Relaxed point defects in Ir3Al5Bi4O18 (P2)

Each is one defect in a periodic cell, named by the atoms that it adds and removes. Nearby atoms may have rearranged, and its site needn't be the most stable one. Unless it was free, the lattice is the bulk crystal's, which may come from another functional.

O in place of one Al atom (Al9Bi8Ir6O37, charge -4, atomic moments summing to 0.9 μB), loosely relaxed in r2SCAN:
60
Lattice="0.0181 6.0225 -7.9439 -0.0181 6.0225 7.9439 8.0971 6.0225 0.0234" pbc="T T T"
O 3.187 9.153 -6.872
O 5.537 10.378 -6.722
Bi 5.422 11.957 -5.313
O 7.581 12.031 -5.264
Al 2.675 9.061 -5.18
O 1.772 7.529 -5.089
Ir 0.074 4.499 -4.082
Ir 0.036 7.57 -4.032
O 3.905 9.122 -3.932
O 6.259 7.556 -3.165
O 6.259 10.567 -3.246
O 0.711 9.042 -2.971
O 0.787 3.027 -2.866
Al 5.335 9.069 -2.912
O 0.612 6.045 -2.803
O 6.367 13.577 -2.846
Bi 2.765 6.084 -2.498
Bi 2.775 11.831 -2.496
Al 1.385 3.006 -1.217
O 4.859 9.177 -1.175
Bi 6.903 12.146 -1.228
O 2.399 4.467 -1.055
O 4.673 5.802 -1.065
O 4.725 12.016 -1.064
O 2.357 7.34 -0.899
O 2.504 10.705 -0.784
O 0.065 3.012 -0.089
Ir 4.175 7.525 -0.02
Al 4.185 10.467 0.011
O 7.638 13.731 0.047
Al 4.021 4.415 0.072
Ir 4.024 13.58 0.087
O 7.796 16.458 0.135
O 5.97 7.491 1.044
O 5.864 10.539 0.972
Al 6.867 15.078 0.992
O 3.528 5.944 1.118
Bi 1.337 6.218 1.142
Al 6.858 9.048 1.08
O 3.57 9.131 1.142
Bi 1.382 11.806 1.093
O 3.616 11.898 1.204
O 5.517 13.722 1.458
O 7.595 15.058 2.64
Bi 5.372 12.007 2.685
O 7.548 12.072 2.699
O 1.713 4.564 2.826
O 1.86 7.561 2.797
Al 2.88 9.037 2.762
O 7.392 9.055 2.752
O 1.857 10.509 2.818
Ir 0.007 4.497 3.929
Ir 0.047 7.562 3.884
O 4.087 9.042 4.03
O 6.375 10.507 5.122
O 0.584 6.008 5.183
Al 5.347 9.036 5.245
O 2.37 7.542 6.731
Bi 6.86 11.962 6.745
O 4.763 9.141 6.917

O in place of one Al atom (Al9Bi8Ir6O37, charge -6, atomic moments summing to 0.7 μB), loosely relaxed in r2SCAN:
60
Lattice="0.0181 6.0225 -7.9439 -0.0181 6.0225 7.9439 8.0971 6.0225 0.0234" pbc="T T T"
O 3.177 9.12 -6.864
O 5.517 10.352 -6.706
Bi 5.413 11.955 -5.307
O 7.58 11.977 -5.324
Al 2.624 9.087 -5.168
O 1.79 7.515 -5.071
Ir 0.075 4.496 -4.081
O 3.899 9.193 -3.96
Ir 8.102 13.59 -4.034
O 6.188 7.548 -3.253
O 6.267 10.546 -3.239
O 0.646 9.083 -2.946
Al 5.311 9.069 -2.937
O 6.317 13.59 -2.867
O 0.713 3.054 -2.782
O 0.598 6.047 -2.812
Bi 2.767 5.971 -2.575
Bi 2.752 11.737 -2.53
Al 1.4 2.951 -1.184
O 4.833 9.164 -1.2
Bi 6.912 12.164 -1.226
O 2.419 4.41 -1.075
O 4.665 5.792 -1.079
O 4.704 11.974 -1.061
O 2.411 7.328 -1.045
O 2.486 10.677 -0.749
O 0.076 2.771 -0.073
Ir 4.161 7.502 -0.035
Al 4.177 10.446 0.022
O 7.614 13.817 -0.031
Al 3.994 4.405 0.087
Ir 4.031 13.547 0.091
O 7.776 16.505 0.157
O 5.888 10.498 0.928
Bi 1.269 6.457 1.023
Al 6.846 15.103 0.997
O 3.538 5.924 1.106
O 5.92 7.481 1.075
Al 6.868 9.006 1.073
Bi 1.4 11.858 1.104
O 3.574 9.103 1.176
O 3.641 11.87 1.23
O 5.532 13.699 1.448
O 7.614 12.185 2.605
O 7.626 15.053 2.619
O 7.402 9.064 2.723
Bi 5.476 11.966 2.711
O 1.689 4.577 2.818
Al 2.911 9.061 2.83
O 1.85 10.515 2.809
O 2.012 7.585 3.182
Ir 0.068 7.585 3.926
Ir 8.067 10.562 3.907
O 4.163 9.258 4.038
O 0.571 6.012 5.188
O 6.388 10.533 5.192
Al 5.381 9.074 5.278
O 2.405 7.507 6.692
Bi 6.871 11.977 6.751
O 4.763 9.127 6.943

O in place of one Ir atom (Al10Bi8Ir5O37, charge -3), loosely relaxed in r2SCAN:
60
Lattice="0.0181 6.0225 -7.9439 -0.0181 6.0225 7.9439 8.0971 6.0225 0.0234" pbc="T T T"
O 5.817 10.4 -7.031
O 3.28 9.325 -6.743
Bi 1.668 6.328 -6.595
O 3.549 7.879 -6.454
Bi 5.442 11.828 -5.405
O 7.565 12.062 -5.259
Al 2.82 9.019 -5.01
O 1.789 7.555 -4.704
Ir 8.034 10.528 -3.979
O 4.13 9.167 -3.897
Ir 8.001 13.549 -3.903
O 6.021 13.545 -3.155
O 0.625 3.033 -2.784
O 6.357 7.552 -2.831
O 6.339 10.585 -2.797
Bi 2.697 5.833 -2.68
O 0.56 5.974 -2.731
O 0.541 9.007 -2.693
Al 5.394 9.088 -2.707
Bi 2.779 12.183 -2.354
Bi 6.51 12.348 -1.365
O 4.597 5.802 -1.199
O 2.376 7.485 -1.234
Al 1.413 9.02 -1.175
Al 1.237 3.006 -1.136
O 4.777 9.064 -1.063
O 4.533 11.803 -1.073
O 2.374 4.401 -1.048
O 2.397 10.499 -1.024
Al 4.129 4.265 -0.146
Ir 4.067 7.436 -0.047
Al 4.085 10.387 0.024
O 0.003 3.051 0.078
O 0.225 9.104 0.064
O 6.261 13.432 0.809
O 3.373 9.004 1.043
O 5.805 10.51 0.96
O 3.58 5.761 1.068
O 5.775 7.474 1.118
Al 6.931 15.031 1.083
Al 6.745 9.017 1.175
Bi 1.416 5.979 1.336
O 3.544 11.492 1.386
Bi 5.425 12.23 2.303
Al 2.702 9.146 2.669
O 7.659 11.995 2.714
O 1.783 7.568 2.814
O 7.32 9.002 2.832
O 1.624 10.556 2.817
O 7.295 15.039 2.807
O 1.789 4.504 2.948
Ir 0.003 7.538 3.944
O 3.888 9.297 3.941
Ir -0.001 4.468 3.96
O 6.302 10.583 4.969
Al 5.215 9.132 5.054
O 0.547 5.986 5.184
Bi 6.737 11.994 6.574
O 4.792 9.086 6.717
O 1.991 7.465 7.011

O in place of one Ir atom (Al10Bi8Ir5O37, charge -5), loosely relaxed in r2SCAN:
60
Lattice="0.0181 6.0225 -7.9439 -0.0181 6.0225 7.9439 8.0971 6.0225 0.0234" pbc="T T T"
O 5.711 10.327 -6.955
Bi 1.978 6.587 -6.485
O 3.777 7.532 -5.542
Bi 5.474 11.819 -5.358
O 7.63 12.076 -5.303
Al 2.941 9.072 -5.047
O 1.69 7.756 -4.555
Ir 0.06 4.543 -4.025
O 4.261 9.645 -4.009
Ir 7.916 13.594 -3.896
O 5.985 13.522 -3.003
O 6.308 7.561 -2.937
O 0.668 3.028 -2.798
O 0.553 6.061 -2.756
Al 5.444 9.158 -2.826
O 6.506 10.561 -2.786
Bi 2.688 5.929 -2.724
O 0.329 9.01 -2.602
Bi 2.763 12.131 -2.49
Bi 6.654 6.023 -1.39
O 4.692 9.008 -1.264
O 4.564 11.707 -1.275
Bi 6.562 12.248 -1.268
Al 1.307 2.968 -1.154
O 4.53 5.757 -1.178
O 2.331 7.515 -1.211
Al 1.331 9.028 -1.163
O 2.293 4.475 -1.142
O 2.377 10.46 -1.133
Al 4.101 10.315 -0.154
Al 3.984 4.242 -0.063
Ir 4.083 7.444 -0.09
O 0.045 2.865 0.037
O 0.145 9.132 0.071
O 5.895 10.429 0.678
O 6.17 13.402 0.857
O 3.407 9.002 0.99
O 3.636 5.918 1.133
O 5.805 7.442 1.052
Al 6.778 8.963 1.113
O 3.662 11.434 1.14
Al 6.871 14.989 1.109
O 2.825 3.557 1.161
Bi 1.508 5.632 1.419
Bi 5.37 12.063 2.303
Al 2.72 9.099 2.629
O 7.72 11.996 2.705
O 1.788 7.555 2.78
O 7.208 9.061 2.816
O 1.779 10.624 2.803
O 7.399 15.069 2.788
O 1.815 4.54 3.254
Ir 0.032 7.536 3.916
O 3.931 9.197 3.888
Ir 8.013 10.513 4.043
O 6.195 10.579 5.004
Al 5.153 9.095 5.13
O 0.496 6.003 5.224
O 4.65 9.101 6.766
O 2.125 7.457 6.952

O in place of one Bi atom (Al10Bi7Ir6O37, charge -1), loosely relaxed in r2SCAN:
60
Lattice="0.0181 6.0225 -7.9439 -0.0181 6.0225 7.9439 8.0971 6.0225 0.0234" pbc="T T T"
O 5.787 10.604 -6.889
O 3.659 9.103 -6.736
Al 2.889 9.116 -5.151
O 7.625 12.198 -5.196
O 1.845 7.647 -5.141
Ir 0.114 4.559 -4.052
Ir 0.097 7.73 -4.027
O 4.152 9.305 -3.973
O 0.827 3.02 -2.963
O 0.484 6.178 -2.956
O 6.311 7.553 -2.952
O 6.483 10.549 -2.866
O 6.411 13.684 -2.91
Al 5.392 9.096 -2.784
O 0.891 9.06 -2.741
Bi 2.763 12.003 -2.613
Bi 6.611 6.052 -1.371
Bi 6.876 12.11 -1.396
Al 1.199 3.004 -1.218
O 1.273 4.871 -1.182
O 4.646 11.935 -1.215
O 4.502 5.872 -1.111
O 4.752 9.155 -1.14
Al 1.314 9.124 -1.003
O 2.393 10.575 -0.985
O 2.057 7.608 -0.555
O 2.196 4.156 -0.173
O 7.934 8.573 -0.204
Al 4.112 10.479 -0.056
Ir 4.138 13.597 -0.05
Ir 4.03 7.563 0.001
O 7.972 15.384 -0.044
Al 4.104 4.468 0.052
O 5.837 10.534 0.908
O 5.818 7.457 1.026
Al 6.747 8.979 0.98
O 3.474 9.215 1.119
O 3.604 11.951 1.066
O 5.888 13.552 1.091
O 3.539 5.952 1.186
Bi 1.384 6.085 1.172
Al 6.762 15.144 1.163
Bi 1.445 12.136 1.273
Bi 5.391 6.027 2.605
Bi 5.39 11.955 2.556
Al 2.789 9.072 2.744
O 7.34 9.06 2.654
O 1.775 7.588 2.785
O 1.793 10.584 2.763
O 7.551 11.94 2.794
O 7.412 15.109 2.801
O 1.807 4.523 2.894
Ir 0.032 4.384 3.916
Ir 0.015 7.556 3.893
O 4.077 8.914 3.91
O 6.31 10.553 4.949
O 0.551 5.941 5.069
Al 5.286 9.092 5.141
O 2.333 7.565 6.776
O 4.721 9.223 6.814

O in place of one Bi atom (Al10Bi7Ir6O37, charge -3), loosely relaxed in r2SCAN:
60
Lattice="0.0181 6.0225 -7.9439 -0.0181 6.0225 7.9439 8.0971 6.0225 0.0234" pbc="T T T"
O 6.007 10.44 -7.031
O 3.506 9.113 -6.778
Bi 1.405 6.08 -6.531
Bi 5.45 11.629 -5.329
O 7.63 12.049 -5.181
O 1.786 7.623 -5.081
Al 2.816 9.105 -5.146
O 4.291 9.581 -4.264
Ir 0.01 4.485 -3.928
Ir 8.09 13.591 -3.912
O 6.187 7.547 -2.955
O 6.332 10.448 -2.783
O 6.293 13.558 -2.831
O 0.678 2.998 -2.723
O 0.458 6.031 -2.692
O 3.24 8.273 -2.691
Al 5.065 8.995 -2.733
O 0.527 9.096 -2.715
Bi 2.669 11.996 -2.524
O 2.587 7.719 -1.393
Bi 6.554 6.125 -1.299
Bi 6.8 12.003 -1.349
Al 1.359 9.038 -1.192
O 4.476 5.819 -1.128
O 4.55 11.868 -1.109
Al 1.174 2.955 -1.036
O 4.866 9.13 -0.942
O 2.335 10.522 -0.939
O 2.015 4.395 -0.521
Al 3.796 4.399 -0.122
Ir 4.042 7.503 0.004
O 7.911 8.614 0.016
O 0.142 8.684 0.011
Ir 4.062 13.546 0.027
Al 4.075 10.436 0.066
O 3.346 9.121 1.13
O 5.746 10.458 1.082
O 5.804 13.497 1.133
Al 6.893 14.938 1.137
O 3.576 5.82 1.167
Al 6.669 8.905 1.204
O 3.578 11.9 1.196
Bi 1.419 6.042 1.256
O 5.664 7.427 1.257
Bi 5.415 11.929 2.654
O 7.58 12.061 2.692
O 1.699 4.517 2.847
Al 2.757 9.049 2.809
O 7.378 9.059 2.794
O 7.471 15.025 2.78
O 1.732 10.529 2.883
O 1.819 7.516 2.976
O 4.086 9.048 3.923
Ir 8.047 10.542 3.99
Ir 8.079 13.569 4.02
O 6.294 10.551 5.1
Al 5.284 9.055 5.172
O 0.486 6 5.282
O 4.568 9.134 6.792
O 2.262 7.517 6.902

O in place of one Bi atom (Al10Bi7Ir6O37, charge -5), loosely relaxed in r2SCAN:
60
Lattice="0.0181 6.0225 -7.9439 -0.0181 6.0225 7.9439 8.0971 6.0225 0.0234" pbc="T T T"
O 5.703 10.482 -6.881
O 3.29 9.208 -6.787
Bi 5.539 11.975 -5.323
O 7.673 12.102 -5.249
Al 2.788 9.136 -5.064
O 2 7.643 -4.559
Ir 0.101 4.559 -3.979
O 4.156 9.338 -3.989
Ir 0.046 7.584 -3.914
O 6.292 7.648 -2.949
O 6.328 10.673 -2.949
Bi 2.783 6.115 -2.766
Al 5.379 9.151 -2.764
O 6.333 13.576 -2.757
O 0.63 3.046 -2.729
O 0.614 6.055 -2.679
O 0.577 9.092 -2.672
Bi 2.646 11.979 -2.497
Bi 6.749 12.059 -1.269
O 2.395 7.657 -1.188
Al 1.323 3.105 -1.119
O 4.631 5.927 -1.072
Bi 6.839 5.959 -1.119
O 4.795 9.264 -1.083
O 4.56 11.985 -1.107
O 2.373 4.544 -1.013
Al 1.113 9.075 -0.97
O 2.372 10.477 -0.995
O 7.848 16.204 -0.274
Al 4.011 4.495 0.026
Ir 4.086 7.612 -0.011
O 8.087 9.271 0.027
Ir 4.001 13.632 0.033
Al 3.964 10.529 0.058
O 0.191 7.932 0.183
Al 7.022 15.125 0.97
O 3.539 5.989 1.145
O 5.844 7.575 1.117
O 5.754 10.532 1.062
O 5.79 13.654 1.053
Al 6.812 9.089 1.192
O 3.35 9.194 1.156
O 3.586 11.981 1.167
Bi 1.334 6.151 1.257
Bi 5.325 12.108 2.52
O 7.571 12.091 2.701
O 7.56 15.148 2.682
O 7.444 9.067 2.823
O 1.806 7.571 2.881
Al 2.839 9.061 2.865
O 1.756 4.59 2.986
O 2.041 10.523 3.408
O 4.212 8.845 3.93
Ir 8.054 10.577 4.031
Ir 8.078 13.638 3.964
O 6.279 10.593 5.108
Al 5.348 9.065 5.225
O 0.457 6.093 5.253
O 4.679 9.223 6.844
O 2.22 7.574 6.877

O in place of one Bi atom (Al10Bi7Ir6O37, charge -2, atomic moments summing to 1 μB), loosely relaxed in r2SCAN:
60
Lattice="0.0181 6.0225 -7.9439 -0.0181 6.0225 7.9439 8.0971 6.0225 0.0234" pbc="T T T"
O 5.794 10.592 -6.896
O 3.667 9.1 -6.719
O 7.624 12.194 -5.234
O 1.857 7.635 -5.137
Al 2.878 9.117 -5.142
Ir 0.081 4.563 -4.057
Ir 0.091 7.707 -4.038
O 4.147 9.296 -3.969
O 0.799 3.022 -2.965
O 6.301 7.55 -2.954
O 0.495 6.171 -2.905
O 6.461 10.552 -2.86
O 6.393 13.682 -2.926
O 0.884 9.064 -2.763
Al 5.388 9.095 -2.781
Bi 2.743 11.991 -2.607
Bi 6.598 6.07 -1.355
Bi 6.894 12.124 -1.409
Al 1.191 3.007 -1.232
O 1.299 4.867 -1.172
O 4.634 11.938 -1.216
O 4.487 5.86 -1.109
O 4.736 9.153 -1.146
Al 1.304 9.108 -1.036
O 2.386 10.561 -0.979
O 2.061 7.611 -0.549
O 2.197 4.133 -0.151
O 7.914 8.576 -0.232
Al 4.107 10.475 -0.058
O 7.954 15.351 -0.078
Ir 4.039 7.56 0.01
Ir 4.129 13.594 -0.049
Al 4.103 4.461 0.061
O 5.826 10.523 0.895
Al 6.764 8.984 0.996
O 5.818 7.47 1.057
O 3.476 9.214 1.126
O 3.604 11.946 1.065
O 5.872 13.546 1.086
O 3.553 5.948 1.194
Bi 1.397 6.093 1.176
Al 6.769 15.126 1.156
Bi 1.446 12.14 1.28
Bi 5.404 11.936 2.548
Bi 5.415 6.011 2.614
O 7.43 9.101 2.612
Al 2.78 9.085 2.748
O 7.547 11.958 2.741
O 1.793 7.583 2.8
O 1.78 10.59 2.759
O 7.451 15.076 2.767
O 1.823 4.544 2.907
Ir 0.038 4.435 3.926
Ir 0.018 7.542 3.9
O 4.074 8.963 3.914
O 6.31 10.572 4.962
Al 5.293 9.105 5.142
O 0.543 5.962 5.151
O 2.333 7.575 6.768
O 4.716 9.22 6.814

O in place of one Bi atom (Al10Bi7Ir6O37, charge -4, atomic moments summing to 1 μB), loosely relaxed in r2SCAN:
60
Lattice="0.0181 6.0225 -7.9439 -0.0181 6.0225 7.9439 8.0971 6.0225 0.0234" pbc="T T T"
O 5.703 10.485 -6.869
O 3.285 9.209 -6.795
Bi 5.461 11.971 -5.337
Al 2.789 9.146 -5.07
O 7.645 12.098 -5.135
O 1.986 7.656 -4.56
Ir 0.113 4.562 -3.974
O 4.16 9.36 -3.997
Ir 0.064 7.583 -3.907
O 6.288 7.646 -2.963
O 6.367 10.66 -2.952
Al 5.379 9.152 -2.769
O 6.36 13.578 -2.774
O 0.624 3.054 -2.742
O 0.631 6.055 -2.674
Bi 2.808 6.108 -2.717
O 0.582 9.088 -2.687
Bi 2.651 11.984 -2.499
Bi 6.746 12.065 -1.254
O 2.405 7.657 -1.187
Al 1.322 3.105 -1.115
O 4.631 5.925 -1.069
O 4.801 9.263 -1.085
O 4.566 11.984 -1.113
O 2.378 4.545 -1.025
Al 1.12 9.08 -0.966
O 2.371 10.477 -1.003
O 7.834 16.197 -0.294
Al 4.015 4.485 0.022
Ir 4.094 7.615 -0.008
O 8.081 9.279 0.02
Ir 4 13.632 0.026
Al 3.961 10.528 0.054
O 0.207 7.938 0.197
O 5.797 13.651 1.039
Al 7.021 15.126 0.966
O 3.544 5.989 1.149
O 5.85 7.562 1.131
O 5.756 10.533 1.067
Al 6.811 9.088 1.192
O 3.35 9.192 1.152
O 3.578 11.981 1.159
Bi 1.324 6.155 1.264
Bi 5.308 12.113 2.512
O 7.568 12.093 2.714
O 7.558 15.164 2.694
O 7.455 9.053 2.829
O 1.8 7.566 2.887
Al 2.838 9.05 2.855
O 1.759 4.6 2.994
O 2.016 10.509 3.398
O 4.201 8.828 3.931
Ir 8.055 10.574 4.027
Ir 8.072 13.641 3.963
O 6.274 10.594 5.087
O 0.457 6.094 5.235
Al 5.347 9.061 5.215
O 4.691 9.221 6.84
Bi 6.822 11.982 6.807
O 2.216 7.578 6.871

Al in place of one O atom (Al11Bi8Ir6O35, charge +1), loosely relaxed in r2SCAN:
60
Lattice="0.0181 6.0225 -7.9439 -0.0181 6.0225 7.9439 8.0971 6.0225 0.0234" pbc="T T T"
O 5.783 10.559 -6.941
O 3.482 9.167 -6.809
Bi 1.41 6.109 -6.582
Al 2.767 9.113 -5.242
O 7.642 12.287 -5.073
O 1.877 7.587 -5.017
O 7.054 9.116 -4.86
Ir 8.09 10.63 -3.909
Ir 0.179 7.7 -3.819
O 3.934 9.048 -3.848
Al 5.516 9.135 -2.901
O 0.609 3.071 -2.77
Bi 2.953 5.504 -2.806
O 6.324 7.553 -2.756
O 6.363 10.681 -2.81
O 6.469 13.652 -2.755
O 0.758 6.084 -2.718
Bi 2.636 12.038 -2.577
Al 3.051 8.177 -2.475
O 1.358 8.69 -2.296
O 4.433 9.151 -1.367
Bi 6.779 12.147 -1.271
Al 1.312 3.086 -1.145
O 4.554 5.888 -1.107
O 4.632 11.947 -1.124
O 2.325 4.531 -0.853
O 2.308 10.724 -0.854
Al 1.55 9.106 -0.516
Ir 3.737 7.554 -0.147
O 0.07 3.107 0.049
Al 4.039 4.45 0.004
Al 4.029 10.52 -0.036
Ir 4.064 13.601 -0.015
O 0.065 9.048 0.336
O 5.99 7.423 0.824
O 3.067 9.194 0.951
O 5.668 10.383 0.953
O 3.505 5.96 1.136
Al 6.805 8.972 1.095
O 5.809 13.54 1.107
Bi 1.361 6.033 1.233
O 3.562 11.959 1.156
Al 6.721 15.098 1.326
Bi 5.43 6.19 2.457
Bi 5.396 11.915 2.565
Al 2.699 9.002 2.732
O 1.691 4.499 2.831
O 1.668 7.554 2.824
O 7.265 8.87 2.805
O 7.565 12.07 2.763
O 1.747 10.563 2.876
O 4.125 8.712 3.746
Ir 7.97 10.389 3.846
Ir 8.027 13.592 4.016
O 6.188 10.527 4.933
O 0.496 5.917 5.085
Al 5.259 8.989 5.091
Bi 6.678 11.935 6.609
O 2.273 7.584 6.822
O 4.67 9.174 6.767

Al in place of one O atom (Al11Bi8Ir6O35, charge +3), loosely relaxed in r2SCAN:
60
Lattice="0.0181 6.0225 -7.9439 -0.0181 6.0225 7.9439 8.0971 6.0225 0.0234" pbc="T T T"
O 5.761 10.465 -6.961
O 3.376 9.137 -6.745
Bi 1.348 6.012 -6.618
Bi 5.396 11.856 -5.336
O 7.582 12.009 -5.204
O 1.756 7.495 -5.068
Al 2.647 9.057 -5.135
Ir 8.068 13.579 -3.989
Ir 8.099 10.545 -3.896
O 6.19 13.584 -3.016
O 0.584 9.044 -2.791
Bi 2.672 5.631 -2.684
O 0.551 6.085 -2.69
O 6.431 7.455 -2.679
O 0.415 3.001 -2.619
O 6.475 10.608 -2.648
Al 3.524 9.027 -2.485
Al 6.627 9.023 -1.844
O 2.559 7.726 -1.496
O 2.576 10.297 -1.381
Bi 6.683 12.359 -1.321
Al 1.243 9.025 -1.177
O 4.86 9.111 -1.199
O 4.523 5.826 -1.148
O 4.543 11.951 -1.146
Al 1.228 2.985 -1.038
O 2.238 4.437 -0.894
O 7.645 8.947 -0.273
Al 4.02 4.391 0.039
Ir 4.072 7.511 -0.045
Al 4.103 10.495 -0.005
Ir 4.015 13.578 0.028
O 0.059 9.024 0.059
O 3.356 9.153 1.007
O 5.723 10.516 0.987
O 3.533 5.913 1.123
O 3.495 11.892 1.116
O 5.809 13.551 1.062
O 5.684 7.47 1.209
Al 6.622 8.993 1.212
Al 6.809 15.054 1.209
Bi 1.372 6.104 1.305
Bi 5.415 12.018 2.554
O 7.462 9.03 2.707
Al 2.722 9.071 2.669
O 7.596 12.071 2.695
O 1.746 7.571 2.837
O 1.691 10.533 2.822
O 1.73 4.591 2.861
O 7.348 15.073 2.885
Ir 8.067 10.514 3.931
O 3.849 9.146 4.009
Ir 8.073 13.552 4.019
O 6.238 10.512 4.937
Al 5.193 9.06 5.117
O 0.537 5.961 5.217
Bi 2.67 6.225 5.275
Bi 6.673 11.749 6.623
O 4.657 9.147 6.815
O 2.167 7.511 6.975

Al in place of one O atom (Al11Bi8Ir6O35, charge -1), loosely relaxed in r2SCAN:
60
Lattice="0.0181 6.0225 -7.9439 -0.0181 6.0225 7.9439 8.0971 6.0225 0.0234" pbc="T T T"
O 5.934 10.198 -7.302
Bi 1.567 6.303 -6.464
Al 5.299 9.526 -5.597
Al 2.759 8.889 -5.186
O 7.364 12.098 -5.049
O 1.835 7.467 -4.581
O 4.326 8.949 -4.139
Ir 7.997 10.538 -3.927
Ir 8.025 13.578 -3.822
O 6.154 13.535 -2.934
O 0.73 3.016 -2.799
O 6.394 7.57 -2.793
O 0.693 9.12 -2.768
O 6.271 10.595 -2.783
Bi 2.673 5.831 -2.726
O 0.485 5.963 -2.655
Al 5.399 9.038 -2.677
Bi 2.755 12.273 -2.286
O 2.471 7.507 -1.369
O 4.659 5.833 -1.288
Bi 6.557 12.139 -1.276
Al 1.472 8.976 -1.218
Al 1.21 3.15 -1.115
O 4.65 9.144 -1.128
O 2.333 4.533 -0.991
O 2.277 10.566 -0.953
O 4.48 11.89 -0.96
Al 4.129 4.336 -0.25
Ir 4.097 7.446 -0.123
O 0.276 8.47 -0.04
O 8.012 9.303 0.023
Al 3.996 10.401 0.054
Ir 3.647 14.095 0.653
Al 7.031 14.874 0.907
O 3.664 5.761 0.987
O 5.866 7.445 0.961
O 3.29 8.973 0.981
O 5.717 10.449 1.022
Al 6.757 9 1.171
Bi 1.506 6.021 1.296
O 3.485 11.478 1.438
O 5.568 13.804 1.414
O 7.581 12.086 2.621
Al 2.746 9.149 2.658
Bi 5.331 11.79 2.661
O 7.163 15.155 2.695
O 1.871 4.445 2.826
Bi 5.121 6.229 2.816
O 1.796 7.59 2.843
O 7.399 9.009 2.823
O 1.598 10.523 2.89
O 4.128 9.484 3.721
Ir 0.07 4.529 3.893
Ir 8.072 13.623 3.927
Al 5.3 9.124 4.989
O 6.407 10.574 4.976
O 0.564 6.111 5.118
O 4.579 9.085 6.538
Bi 6.78 11.999 6.625
O 2.085 7.67 7.19

Al in place of one O atom (Al11Bi8Ir6O35, charge -3), loosely relaxed in r2SCAN:
60
Lattice="0.0181 6.0225 -7.9439 -0.0181 6.0225 7.9439 8.0971 6.0225 0.0234" pbc="T T T"
O 5.686 10.323 -6.991
Al 2.287 8.274 -6.664
Bi 5.414 11.886 -5.214
O 7.627 12.248 -5.231
O 2.042 8.069 -4.939
Ir 0.094 4.656 -4.062
Ir 0.114 7.747 -4.076
Al 2.462 9.476 -3.965
O 4.169 9.65 -3.833
O 6.324 13.667 -3.075
O 6.277 7.69 -3.009
O 0.8 3.136 -2.911
O 0.519 6.228 -2.795
O 1.083 9.182 -2.788
O 6.543 10.624 -2.826
Al 5.43 9.227 -2.691
Bi 2.712 5.687 -2.614
O 4.6 11.594 -1.398
Bi 6.688 12.256 -1.356
Bi 6.691 6.207 -1.348
Al 1.304 2.99 -1.222
O 4.463 5.766 -1.092
O 4.705 9.022 -1.104
O 2.298 7.418 -0.962
Al 1.337 8.925 -1.02
O 2.254 10.364 -0.591
O 7.924 8.626 -0.276
O 7.93 14.633 -0.167
Al 4.102 4.316 0.032
Al 4.059 10.388 -0.042
Ir 4.089 13.565 -0.001
Ir 4.089 7.444 0.054
O 2.193 3.782 0.243
O 5.865 10.466 0.841
Bi 1.078 11.768 0.853
Al 6.79 8.953 1.036
O 3.673 11.847 1.051
Al 6.773 14.973 1.116
O 3.57 5.8 1.201
O 5.797 7.467 1.203
O 3.585 9.07 1.197
O 5.765 13.5 1.215
Bi 1.412 6.102 1.283
O 7.636 9.202 2.561
Bi 5.293 11.808 2.552
Al 2.783 9.168 2.744
O 1.762 10.654 2.7
O 7.529 12.112 2.718
O 7.558 15.202 2.667
O 1.807 7.656 2.846
O 1.78 4.793 2.988
O 4.05 9.525 3.915
Ir 8.084 13.69 3.922
Ir 8.071 10.658 3.975
Bi 2.984 6.164 5.092
Al 5.28 9.137 5.099
O 6.348 10.571 5.116
O 0.394 6.154 5.223
O 2.379 7.574 6.682
O 4.592 9.148 6.717

Al in place of one O atom (Al11Bi8Ir6O35, charge +4, atomic moments summing to 1 μB), loosely relaxed in r2SCAN:
60
Lattice="0.0181 6.0225 -7.9439 -0.0181 6.0225 7.9439 8.0971 6.0225 0.0234" pbc="T T T"
O 5.762 10.47 -6.958
O 3.373 9.137 -6.752
Bi 5.381 11.864 -5.355
O 7.566 12.027 -5.187
O 1.738 7.508 -5.081
Al 2.662 9.056 -5.139
Ir 8.078 13.583 -3.986
Ir 8.082 10.538 -3.905
O 6.221 13.583 -3.014
O 0.609 9.041 -2.815
Bi 2.709 5.628 -2.671
O 0.569 6.074 -2.74
O 6.433 7.454 -2.677
O 6.465 10.598 -2.656
O 0.424 3 -2.633
Al 3.537 9.013 -2.49
Al 6.62 9.021 -1.833
O 2.56 7.722 -1.502
O 2.584 10.302 -1.392
Bi 6.687 12.344 -1.319
Al 1.261 9.028 -1.173
O 4.857 9.113 -1.193
O 4.533 5.831 -1.142
O 4.556 11.946 -1.141
Al 1.225 2.986 -1.041
O 2.244 4.435 -0.902
O 7.645 8.969 -0.268
Al 4.021 4.391 0.041
Ir 4.062 7.515 -0.046
O 0.058 9.051 0.044
Al 4.098 10.49 0.002
Ir 4.016 13.581 0.02
O 3.332 9.152 1.008
O 5.71 10.518 1.003
O 5.825 13.547 1.037
O 3.526 5.914 1.124
O 3.482 11.9 1.107
O 5.68 7.473 1.202
Al 6.616 8.998 1.217
Al 6.808 15.057 1.196
Bi 1.371 6.095 1.317
Bi 1.327 12.016 1.323
Bi 5.385 12.041 2.542
O 7.433 9.034 2.744
Al 2.719 9.066 2.68
O 7.567 12.05 2.716
O 1.721 4.58 2.879
O 1.73 7.565 2.856
O 1.69 10.537 2.853
O 7.345 15.061 2.89
Ir 8.071 10.517 3.942
O 3.853 9.126 4.012
Ir 8.058 13.541 4.017
O 6.248 10.514 4.92
Al 5.202 9.054 5.115
O 0.558 5.965 5.184
Bi 2.692 6.249 5.297
Bi 6.676 11.754 6.63
O 4.673 9.153 6.816
O 2.155 7.504 6.995
